Relaxed surfaces of C3Y6Te2 (P-3m1)

Miller indices refer to the conventional cell with roughly a = 3.8 Å, c = 19.3 Å. A slab's termination, or an adsorbate's site, needn't be the most stable one. Unless it was free, the lattice is the bulk crystal's, which may come from another functional.

A (0001) slab (3 C, 2 Te and 6 Y atoms), relaxed in r2SCAN+rVV10:
11
Lattice="3.779 0 0 -1.8895 3.2727 0 0 0 31.9212" pbc="T T F"
Y 0 2.182 7.748
C 1.89 1.091 8.86
Y 0 0 10.321
Te 0 2.182 12.452
Y 1.89 1.091 14.647
C 0 0 15.961
Y 0 2.182 17.274
Te 1.89 1.091 19.469
Y 0 0 21.601
C 0 2.182 23.061
Y 1.89 1.091 24.173

A (01-14) slab (12 C, 8 Te and 24 Y atoms), relaxed in r2SCAN+rVV10:
44
Lattice="3.779 0 0 0 23.9189 0 0 0 24.2485" pbc="T T F"
Te 1.89 2.259 7.492
Te 1.89 17.877 7.604
Y 0 4.792 7.819
Y 0 20.477 7.847
C 1.89 6.422 8.17
C 1.89 22.058 8.182
Y 0 23.791 8.211
Y 0 8.075 8.255
Y 0 12.27 8.314
Y 0 15.548 8.422
C 1.89 13.781 8.515
Y 1.89 6.488 10.559
Y 1.89 22.212 10.559
C 0 0.022 10.726
Te 0 4.054 10.666
C 0 8.219 10.706
Te 0 19.773 10.699
Y 1.89 9.887 10.849
Y 1.89 1.66 10.898
Y 1.89 14.013 10.851
C 0 15.72 10.893
Y 1.89 17.394 10.988
Y 0 8.316 13.26
Y 0 0.131 13.35
C 1.89 9.99 13.356
Y 0 11.697 13.397
Y 0 15.823 13.399
C 1.89 1.769 13.523
Te 1.89 5.937 13.549
C 1.89 17.491 13.542
Te 1.89 21.656 13.582
Y 0 3.498 13.689
Y 0 19.222 13.69
C 0 11.929 15.733
Y 1.89 10.162 15.827
Y 1.89 13.44 15.934
Y 1.89 1.919 16.037
Y 1.89 17.635 15.994
C 0 3.652 16.067
C 0 19.288 16.078
Y 1.89 5.233 16.401
Y 1.89 20.918 16.429
Te 0 7.833 16.645
Te 0 23.451 16.756

A (01-13) slab (12 C, 8 Te and 24 Y atoms), relaxed in r2SCAN+rVV10:
44
Lattice="3.779 0 0 -1.8895 22.2966 0 0 0 26.5905" pbc="T T F"
Te 0 16.715 7.999
Y 1.89 11.196 8.06
C 0 12.57 8.43
Y 1.89 14.37 8.604
Y 1.89 19.23 8.56
Te 1.89 2.596 8.83
C 0 20.751 9.075
Y 0 0.169 9.303
Y 0 5.06 9.439
C 1.89 6.621 9.978
Y 0 8.272 10.203
Y 0 12.487 10.809
C 1.89 14.154 11.039
Te 1.89 18.19 11.32
Y 0 15.814 11.379
Y 0 20.623 11.452
C 0 0.018 11.815
Y 1.89 1.625 12.172
Te 0 4.022 12.196
Y 1.89 6.444 12.342
C 0 8.169 12.703
Y 1.89 9.781 13.036
Y 1.89 13.957 13.554
C 0 15.569 13.887
Y 1.89 17.294 14.248
Te 0 19.716 14.395
Y 1.89 22.112 14.418
C 1.89 1.423 14.776
Y 0 3.114 15.138
Y 0 7.924 15.212
Te 1.89 5.548 15.271
C 1.89 9.584 15.552
Y 0 11.25 15.782
Y 0 15.466 16.388
C 1.89 17.117 16.613
Y 0 18.678 17.151
Y 1.89 1.272 17.288
C 0 2.987 17.516
Te 1.89 21.142 17.76
Y 1.89 4.508 18.031
Y 1.89 9.368 17.986
C 0 11.168 18.161
Y 1.89 12.542 18.531
Te 0 7.023 18.591
